Relaxed structures: I4/mcm Hf2Si(001) on Pm-3m SrTl(100)

2 cells of Hf2Si(001) on 5 of SrTl(100), with [1-10] along [012]; the film is strained by −2.5% and −2.5% in the plane and +1.6% along its normal. The learned potential PET-MAD placed the film on the substrate, for up to three pairs of terminations. DFT then relaxed up to 6 Å on each side of the interface, with the rest of the substrate held and the rest of the film rigid, and the same atoms of each slab alone.

The interface (40 Hf, 20 Si, 15 Sr and 15 Tl atoms), relaxed in r2SCAN+rVV10:
90
Lattice="4.033 8.0661 0 -8.0661 4.033 0 0 0 38.4" pbc="T T F"
Sr -8.064 4.031 7.373
Sr -4.031 4.031 7.373
Sr 0.002 4.031 7.373
Sr -4.031 8.064 7.373
Sr 0.002 8.064 7.373
Tl -2.015 2.018 9.21
Tl -6.048 6.052 9.21
Tl -2.015 6.052 9.21
Tl 2.018 6.052 9.21
Tl -2.015 10.085 9.21
Sr 0 0 11.342
Sr -4.033 4.033 11.342
Sr 0 4.033 11.342
Sr -4.033 8.066 11.342
Sr 0 8.066 11.342
Tl -2.019 2.019 13.409
Tl -6.143 6.013 13.351
Tl -1.98 5.958 13.351
Tl 1.977 6.146 13.352
Tl -1.923 10.121 13.352
Sr -4.035 8.068 14.899
Sr -4.095 3.943 15.446
Sr -8.008 4.128 15.443
Sr -0.095 4.096 15.444
Sr 0.091 8.008 15.446
Tl 2.36 5.875 16.959
Tl -2.363 6.23 16.959
Tl -5.875 6.397 16.959
Tl -2.198 9.741 16.959
Tl -2.018 2.019 17.316
Hf 0.367 1.715 19.325
Hf -4.409 2.327 19.324
Hf -1.716 4.408 19.325
Hf 1.706 7.698 19.325
Hf 1.63 4.29 19.364
Hf -4.29 5.672 19.365
Hf -1.64 7.818 19.365
Hf -3.785 10.468 19.364
Si -2.021 2.02 20.621
Si -6.054 4.037 20.602
Si -0.005 6.054 20.602
Si -4.038 8.07 20.593
Hf -0.384 0.26 21.889
Hf -0.261 3.658 21.889
Hf -3.659 3.781 21.889
Hf 2.385 5.793 21.898
Hf -2.396 6.315 21.898
Hf -5.793 6.428 21.898
Hf 0.251 8.449 21.889
Hf -2.282 9.713 21.898
Si -2.022 2.02 23.222
Si -6.055 4.038 23.23
Si -0.005 6.054 23.229
Si -4.038 8.07 23.233
Hf 0.373 1.768 24.533
Hf -4.416 2.276 24.533
Hf 1.634 4.292 24.533
Hf -1.768 4.414 24.533
Hf -4.291 5.675 24.534
Hf 1.759 7.692 24.534
Hf -1.644 7.818 24.533
Hf -3.784 10.463 24.533
Si -2.022 2.021 25.843
Si -6.055 4.037 25.843
Si -0.005 6.054 25.843
Si -4.039 8.071 25.843
Hf -0.383 0.257 27.175
Hf -0.258 3.66 27.173
Hf -3.662 3.784 27.171
Hf 2.387 5.801 27.171
Hf -2.399 6.307 27.175
Hf -5.802 6.431 27.172
Hf 0.248 8.448 27.172
Hf -2.275 9.709 27.173
Si -2.023 2.022 28.481
Si -6.054 4.036 28.481
Si -0.004 6.053 28.481
Si -4.039 8.072 28.481
Hf 0.329 1.682 29.808
Hf -4.372 2.363 29.815
Hf -1.684 4.373 29.815
Hf 1.678 4.379 29.815
Hf -4.376 5.719 29.808
Hf -1.687 7.732 29.808
Hf 1.673 7.736 29.808
Hf -3.7 10.423 29.815
Si -2.019 2.022 30.991
Si -6.053 4.04 30.99
Si -0.004 6.057 30.99
Si -4.036 8.071 30.991

The strained slab of I4/mcm Hf2Si(001) alone (40 Hf and 20 Si atoms), relaxed in r2SCAN+rVV10:
60
Lattice="4.033 8.0661 0 -8.0661 4.033 0 0 0 25.6" pbc="T T F"
Hf 0.347 1.725 6.974
Hf -4.397 2.319 6.972
Hf 1.652 4.335 6.972
Hf -1.729 4.393 6.973
Hf -4.339 5.697 6.973
Hf 1.711 7.714 6.973
Hf -1.669 7.775 6.974
Hf -3.745 10.442 6.973
Si -2.026 2.021 8.221
Si -6.059 4.037 8.221
Si -0.009 6.054 8.221
Si -4.042 8.07 8.221
Hf -0.384 0.264 9.534
Hf -0.268 3.663 9.535
Hf -3.667 3.778 9.535
Hf 2.382 5.795 9.535
Hf -2.4 6.313 9.534
Hf -5.799 6.429 9.534
Hf 0.25 8.445 9.534
Hf -2.285 9.713 9.535
Si -2.026 2.021 10.867
Si -6.059 4.038 10.867
Si -0.009 6.054 10.867
Si -4.042 8.07 10.867
Hf 0.369 1.768 12.17
Hf -4.42 2.276 12.17
Hf 1.63 4.293 12.17
Hf -1.772 4.414 12.169
Hf -4.295 5.676 12.171
Hf 1.755 7.692 12.171
Hf -1.648 7.818 12.17
Hf -3.788 10.464 12.169
Si -2.026 2.022 13.479
Si -6.059 4.038 13.48
Si -0.009 6.054 13.48
Si -4.043 8.071 13.479
Hf -0.387 0.257 14.812
Hf -0.263 3.66 14.809
Hf -3.666 3.785 14.808
Hf 2.383 5.801 14.808
Hf -2.404 6.307 14.812
Hf -5.806 6.431 14.809
Hf 0.243 8.448 14.809
Hf -2.279 9.71 14.809
Si -2.027 2.023 16.118
Si -6.058 4.036 16.118
Si -0.008 6.053 16.118
Si -4.043 8.072 16.118
Hf 0.325 1.683 17.445
Hf -4.38 5.72 17.445
Hf -1.691 7.732 17.445
Hf 1.669 7.736 17.445
Hf -4.376 2.363 17.452
Hf -1.688 4.374 17.452
Hf 1.674 4.38 17.452
Hf -3.704 10.423 17.452
Si -2.023 2.022 18.628
Si -6.057 4.041 18.627
Si -0.008 6.057 18.627
Si -4.04 8.072 18.628

The interface (40 Hf, 20 Si, 15 Sr and 15 Tl atoms), relaxed in r2SCAN+rVV10:
90
Lattice="4.033 8.0661 0 -8.0661 4.033 0 0 0 38.4" pbc="T T F"
Sr -8.064 4.031 7.334
Sr -4.031 4.031 7.334
Sr 0.002 4.031 7.334
Sr -4.031 8.064 7.334
Sr 0.002 8.064 7.334
Tl -2.015 2.018 9.17
Tl -6.048 6.052 9.17
Tl -2.015 6.052 9.17
Tl 2.018 6.052 9.17
Tl -2.015 10.085 9.17
Sr 0 0 11.302
Sr -4.033 4.033 11.302
Sr 0 4.033 11.302
Sr -4.033 8.066 11.302
Sr 0 8.066 11.302
Tl -2.061 2.011 13.239
Tl -6.042 6.006 13.239
Tl -2.024 6.097 13.24
Tl 2.062 6.059 13.24
Tl -2.017 10.085 13.337
Sr 0 4.036 14.97
Sr -4.147 4.144 15.37
Sr -3.92 7.962 15.369
Sr 3.926 7.956 15.37
Sr 0.108 8.183 15.369
Tl -2.002 2.464 16.981
Tl 2.002 5.61 16.981
Tl -1.573 6.039 16.981
Tl -6.493 6.068 16.981
Tl -2.016 10.085 17.239
Si -4.033 6.054 18.137
Si 2.016 8.07 18.137
Hf -0.246 1.674 19.433
Hf -5.738 4.312 19.419
Hf -2.363 4.283 19.433
Hf 0.246 6.401 19.433
Hf -5.703 7.825 19.433
Hf -2.328 7.795 19.419
Hf 0.275 9.776 19.419
Hf -4.308 10.398 19.418
Si 0 4.037 20.698
Si -4.033 6.054 20.662
Si 2.017 8.07 20.662
Si -2.017 10.087 20.82
Hf -1.753 2.381 21.992
Hf -4.277 3.672 22.008
Hf 1.753 5.694 21.992
Hf -1.657 5.79 21.992
Hf -6.409 6.318 21.992
Hf -0.366 8.314 22.008
Hf -3.79 8.436 22.008
Hf -3.668 11.86 22.008
Si 0 4.037 23.314
Si -4.033 6.054 23.338
Si 2.016 8.07 23.338
Si -2.016 10.087 23.319
Hf -0.254 1.643 24.631
Hf -2.392 4.291 24.632
Hf -5.798 4.415 24.632
Hf 0.252 6.431 24.632
Hf -2.271 7.693 24.631
Hf -5.672 7.818 24.632
Hf 0.378 9.834 24.632
Hf -4.409 10.341 24.632
Si -4.034 6.055 25.929
Si 2.015 8.072 25.929
Si 0 4.038 25.959
Si -2.017 10.088 25.959
Hf -1.764 2.396 27.274
Hf -4.286 3.664 27.274
Hf 1.764 5.681 27.274
Hf -1.642 5.801 27.271
Hf -6.424 6.307 27.277
Hf -0.375 8.324 27.277
Hf -3.78 8.445 27.274
Hf -3.659 11.85 27.271
Si -0.001 4.038 28.548
Si -2.017 10.088 28.548
Si -4.032 6.054 28.574
Si 2.018 8.07 28.574
Hf -0.321 1.694 29.849
Hf -5.732 4.366 29.845
Hf -2.34 4.36 29.849
Hf 0.317 6.382 29.845
Hf -2.337 7.744 29.849
Hf -5.72 7.753 29.845
Hf 0.33 9.769 29.845
Hf -4.357 10.409 29.849
Si -4.033 6.057 31.072
Si 2.017 8.073 31.072

The strained slab of I4/mcm Hf2Si(001) alone (40 Hf and 20 Si atoms), relaxed in r2SCAN+rVV10:
60
Lattice="4.033 8.0661 0 -8.0661 4.033 0 0 0 25.92" pbc="T T F"
Si -4.034 6.053 6.545
Si 2.015 8.07 6.545
Hf -0.288 1.695 7.771
Hf -2.342 4.324 7.771
Hf -5.764 4.362 7.771
Hf 0.286 6.378 7.771
Hf -2.304 7.745 7.771
Hf -5.725 7.783 7.772
Hf 0.324 9.8 7.772
Hf -4.359 10.373 7.771
Si -0.001 4.037 9.031
Si -4.034 6.053 9.006
Si 2.016 8.07 9.006
Si -2.017 10.086 9.031
Hf -1.756 2.39 10.316
Hf -4.295 3.667 10.316
Hf 1.755 5.683 10.316
Hf -1.647 5.792 10.315
Hf -6.42 6.314 10.316
Hf -0.371 8.331 10.316
Hf -3.773 8.44 10.316
Hf -3.664 11.842 10.315
Si 0 4.037 11.648
Si -2.017 10.086 11.648
Si -4.034 6.053 11.666
Si 2.015 8.069 11.666
Hf -0.255 1.643 12.958
Hf -2.393 4.291 12.958
Hf -5.798 4.414 12.959
Hf 0.251 6.431 12.959
Hf -2.271 7.692 12.958
Hf -5.672 7.817 12.958
Hf 0.377 9.834 12.958
Hf -4.409 10.34 12.958
Si -0.001 4.037 14.285
Si -4.035 6.055 14.255
Si 2.015 8.071 14.255
Si -2.017 10.087 14.285
Hf -1.764 2.395 15.601
Hf -4.287 3.663 15.6
Hf 1.763 5.68 15.6
Hf -1.643 5.8 15.598
Hf -6.425 6.306 15.603
Hf -0.375 8.323 15.603
Hf -3.781 8.445 15.601
Hf -3.66 11.849 15.598
Si -0.001 4.038 16.874
Si -4.032 6.053 16.901
Si 2.017 8.07 16.901
Si -2.018 10.087 16.874
Hf -0.321 1.694 18.175
Hf -5.733 4.365 18.172
Hf -2.341 4.359 18.175
Hf 0.317 6.382 18.172
Hf -2.338 7.743 18.175
Hf -5.72 7.752 18.171
Hf 0.329 9.768 18.171
Hf -4.357 10.409 18.175
Si -4.033 6.056 19.398
Si 2.016 8.073 19.398

The interface (40 Hf, 20 Si, 15 Sr and 15 Tl atoms), relaxed in r2SCAN+rVV10:
90
Lattice="4.033 8.0661 0 -8.0661 4.033 0 0 0 36" pbc="T T F"
Sr -8.064 4.031 6.532
Sr -4.031 4.031 6.532
Sr 0.002 4.031 6.532
Sr -4.031 8.064 6.532
Sr 0.002 8.064 6.532
Tl -2.015 2.018 8.368
Tl -6.048 6.052 8.368
Tl -2.015 6.052 8.368
Tl 2.018 6.052 8.368
Tl -2.015 10.085 8.368
Sr 0 0 10.501
Sr -4.033 4.033 10.501
Sr 0 4.033 10.501
Sr -4.033 8.066 10.501
Sr 0 8.066 10.501
Tl -1.795 5.967 12.431
Tl -2.038 10.176 12.382
Tl -1.942 1.964 12.543
Tl -6.354 6 12.541
Tl 1.906 6.226 12.675
Sr -3.934 7.95 13.922
Sr -4.09 4.088 14.207
Sr 0.116 4.222 14.938
Sr -0.284 8.123 15.015
Sr 3.451 8.179 15.226
Tl -5.863 6.125 16.299
Tl -2.175 10.794 16.432
Tl -2.188 5.888 16.529
Tl -2.696 2.325 16.588
Tl -4.844 8.862 16.65
Si -0.194 2.448 17.776
Si -4.234 4.466 17.839
Si 1.679 6.624 17.766
Si -2.232 8.463 17.818
Hf 1.457 4.144 19.076
Hf -1.853 4.174 19.089
Hf -6.652 4.719 19.068
Hf -0.612 6.75 19.077
Hf -4.013 6.86 19.099
Hf 2.106 8.864 19.088
Hf -0.513 10.134 19.073
Hf -3.921 10.261 19.117
Si -0.219 2.441 20.37
Si -4.255 4.458 20.36
Si 1.767 6.495 20.355
Si -2.264 8.499 20.359
Hf -2.623 2.701 21.636
Hf 0.018 4.844 21.646
Hf -2.512 6.11 21.64
Hf -5.904 6.224 21.633
Hf 3.539 8.121 21.649
Hf 0.136 8.242 21.645
Hf -4.655 8.76 21.635
Hf -1.991 10.888 21.634
Si -0.234 2.448 22.965
Si -4.269 4.461 22.968
Si 1.78 6.484 22.97
Si -2.256 8.503 22.968
Hf 1.527 4.087 24.277
Hf -1.876 4.213 24.276
Hf -6.664 4.72 24.276
Hf -0.615 6.737 24.276
Hf -4.016 6.859 24.276
Hf 2.034 8.875 24.276
Hf -0.49 10.136 24.277
Hf -3.892 10.262 24.276
Si -0.236 2.449 25.593
Si -4.268 4.465 25.592
Si 1.781 6.482 25.592
Si -2.253 8.498 25.593
Hf -2.628 2.708 26.916
Hf 0.023 4.84 26.915
Hf -2.513 6.108 26.915
Hf -5.913 6.222 26.913
Hf 3.537 8.124 26.915
Hf 0.137 8.239 26.913
Hf -4.644 8.758 26.916
Hf -1.993 10.889 26.915
Si -0.235 2.448 28.181
Si -4.272 4.465 28.181
Si 1.778 6.482 28.181
Si -2.252 8.498 28.181
Hf 1.465 4.115 29.463
Hf -1.905 4.157 29.46
Hf -6.631 4.78 29.468
Hf -3.957 6.83 29.465
Hf -0.582 6.796 29.468
Hf 2.092 8.847 29.465
Hf -3.922 10.207 29.46
Hf -0.552 10.164 29.463

The strained slab of I4/mcm Hf2Si(001) alone (40 Hf and 20 Si atoms), relaxed in r2SCAN+rVV10:
60
Lattice="4.033 8.0661 0 -8.0661 4.033 0 0 0 25.6" pbc="T T F"
Si -0.249 2.464 7.043
Si -4.282 4.48 7.043
Si 1.767 6.497 7.043
Si -2.266 8.513 7.043
Hf 1.461 4.129 8.223
Hf -1.915 4.174 8.222
Hf -6.65 4.787 8.222
Hf -3.976 6.848 8.222
Hf -0.6 6.803 8.222
Hf 2.073 8.864 8.222
Hf -3.931 10.224 8.222
Hf -0.555 10.179 8.222
Si -0.25 2.464 9.508
Si -4.282 4.48 9.508
Si 1.767 6.497 9.508
Si -2.266 8.513 9.508
Hf -2.642 2.72 10.809
Hf 0.007 4.856 10.809
Hf -2.523 6.121 10.809
Hf -5.923 6.24 10.809
Hf 3.527 8.137 10.809
Hf 0.126 8.257 10.809
Hf -4.658 8.77 10.809
Hf -2.009 10.906 10.809
Si -0.25 2.464 12.15
Si -4.283 4.48 12.151
Si 1.767 6.496 12.151
Si -2.266 8.514 12.15
Hf 1.514 4.102 13.429
Hf -1.888 4.228 13.428
Hf -6.677 4.735 13.428
Hf -0.627 6.752 13.428
Hf -4.029 6.874 13.428
Hf 2.021 8.89 13.428
Hf -0.502 10.151 13.429
Hf -3.905 10.277 13.428
Si -0.249 2.464 14.744
Si -4.281 4.48 14.744
Si 1.769 6.497 14.744
Si -2.265 8.513 14.744
Hf -2.64 2.723 16.068
Hf 0.011 4.854 16.067
Hf -2.525 6.123 16.067
Hf -5.925 6.237 16.065
Hf 3.524 8.139 16.067
Hf 0.124 8.254 16.065
Hf -4.657 8.773 16.068
Hf -2.006 10.904 16.067
Si -0.248 2.463 17.333
Si -4.284 4.48 17.333
Si 1.765 6.497 17.333
Si -2.264 8.513 17.333
Hf 1.452 4.13 18.615
Hf -1.918 4.172 18.613
Hf -6.644 4.795 18.62
Hf -3.97 6.845 18.617
Hf -0.594 6.811 18.62
Hf 2.08 8.862 18.617
Hf -3.935 10.222 18.613
Hf -0.564 10.179 18.615
